Relaxed surfaces of LiBiS2 (R-3m)

Miller indices refer to the conventional cell with roughly a = 4.0 Å, c = 18.6 Å. A slab's termination, or an adsorbate's site, needn't be the most stable one. Unless it was free, the lattice is the bulk crystal's, which may come from another functional.

A (10-14) slab (6 Bi, 6 Li and 12 S atoms), relaxed in r2SCAN with the first 8 atoms held:
24
Lattice="3.9641 0 0 0 7.8123 0 0 0 28.4564" pbc="T T F"
S 0 0.118 12.794
Li 1.982 2.011 12.837
Bi 1.982 5.918 12.837
S 0 3.905 12.88
Bi 0 0.117 15.619
S 1.982 2.13 15.576
Li 0 4.023 15.619
S 1.982 5.916 15.662
Bi 1.982 1.806 7.219
S 0 4.029 7.249
S 0 7.771 7.272
Li 1.982 5.765 7.424
Li 0 0.011 9.809
S 1.982 1.87 9.819
Bi 0 3.982 9.908
S 1.982 5.939 9.979
S 0 0.096 18.478
Bi 1.982 2.052 18.548
S 0 4.164 18.637
Li 1.982 6.023 18.647
Li 0 0.269 21.032
S 1.982 2.005 21.207
Bi 0 4.229 21.237
S 1.982 6.075 21.184

A (0001) slab (4 Bi, 4 Li and 8 S atoms), relaxed in r2SCAN:
16
Lattice="3.9641 0 0 0 6.866 0 0 0 27.1216" pbc="T T F"
Li 0 0.06 7.828
S 0 2.279 8.739
S 1.982 5.886 8.665
Bi 1.982 1.22 10.301
Bi 0 4.633 10.458
S 1.982 3.579 12.03
S 0 6.845 12.063
Li 1.982 5.866 13.413
Li 0 2.144 13.709
S 1.982 1.165 15.059
S 0 4.432 15.092
Bi 1.982 3.377 16.664
Bi 0 6.79 16.821
S 1.982 5.731 18.383
S 0 2.125 18.456
Li 1.982 1.085 19.294

A (10-17) slab (14 Bi, 14 Li and 28 S atoms), relaxed in r2SCAN with the first 26 atoms held:
56
Lattice="7.9282 0 0 -1.982 10.21 0 0 0 29.3606" pbc="T T F"
Li 0 5.387 11.487
Li 3.964 5.387 11.487
S 1.982 3.553 11.962
S 5.946 3.553 11.962
Bi 0 1.628 12.552
Bi 3.964 1.628 12.552
S 0 9.914 13.142
S 3.964 9.914 13.142
Li 1.982 8.08 13.616
Li 5.946 8.08 13.616
S 0 6.247 14.09
S 3.964 6.247 14.09
Bi 1.982 4.322 14.68
Bi 5.946 4.322 14.68
S 0 2.397 15.27
S 3.964 2.397 15.27
Li 1.982 0.563 15.745
Li 5.946 0.563 15.745
S 1.982 8.94 16.219
S 5.946 8.94 16.219
Bi 0 7.015 16.809
Bi 3.964 7.015 16.809
S 1.982 5.09 17.399
S 5.946 5.09 17.399
Li 0 3.257 17.873
Li 3.964 3.257 17.873
Li 5.948 9.855 7.614
S -0.084 8.414 7.721
S 4.054 8.414 7.721
Bi 5.943 6.488 8.338
Bi 1.975 6.276 8.379
S 0.054 4.578 8.975
S 3.912 4.591 8.993
Li 1.99 2.998 9.548
Li 5.91 2.98 9.554
S -0.009 0.961 9.718
S 3.975 0.963 9.823
Bi 0.027 9.243 10.253
Bi 3.937 9.253 10.253
S 1.973 7.23 10.819
S 5.958 7.207 10.842
S 1.97 1.436 18.519
S 5.955 1.414 18.542
Bi 2.009 9.601 19.108
Bi 5.919 9.611 19.107
S 3.953 7.681 19.538
S 0.009 7.683 19.642
Li 5.938 5.645 19.812
Li 2.019 5.663 19.806
S -0.054 4.066 20.386
S 4.017 4.053 20.368
Bi 1.985 2.156 21.022
Bi 5.954 2.367 20.981
S 0.084 0.229 21.64
S 3.874 0.229 21.64
Li -0.002 8.998 21.747

A (21-34) slab (9 Bi, 9 Li and 18 S atoms), relaxed in r2SCAN with the first 12 atoms held:
36
Lattice="6.7318 0 0 2.3343 10.2249 0 0 0 24.5121" pbc="T T F"
Bi 4.533 2.039 11.004
S 3.364 4.611 11.024
Li 2.334 7.151 11.004
S 8.036 9.692 10.985
S 6.869 3.042 12.237
Li 1.167 0.502 12.256
Bi 5.7 5.614 12.256
S 4.531 8.186 12.275
S 3.364 1.537 13.527
Li 2.334 4.078 13.508
S 8.036 6.618 13.488
Bi 6.867 9.19 13.508
Bi 3.47 1.389 7.331
S 6.933 9.195 7.31
S 2.134 4.227 7.401
Li 8.085 6.603 7.713
S 5.566 2.367 8.402
Bi 4.204 5.134 8.507
S 3.363 7.627 8.637
Li 8.867 10.054 8.667
S 2.153 1.079 9.531
Bi 5.726 8.58 9.622
Li 1.203 3.611 9.655
S 6.918 6.185 9.832
S 4.483 5.044 14.68
Bi 5.675 2.649 14.89
Li 3.465 7.618 14.857
S 2.516 10.15 14.981
Li 2.534 1.175 15.845
S 1.305 3.602 15.875
Bi 7.197 6.095 16.005
S 5.834 8.862 16.11
Li 3.315 4.626 16.799
S 2.534 7.002 17.111
S 4.468 2.034 17.203
Bi 7.93 9.84 17.181
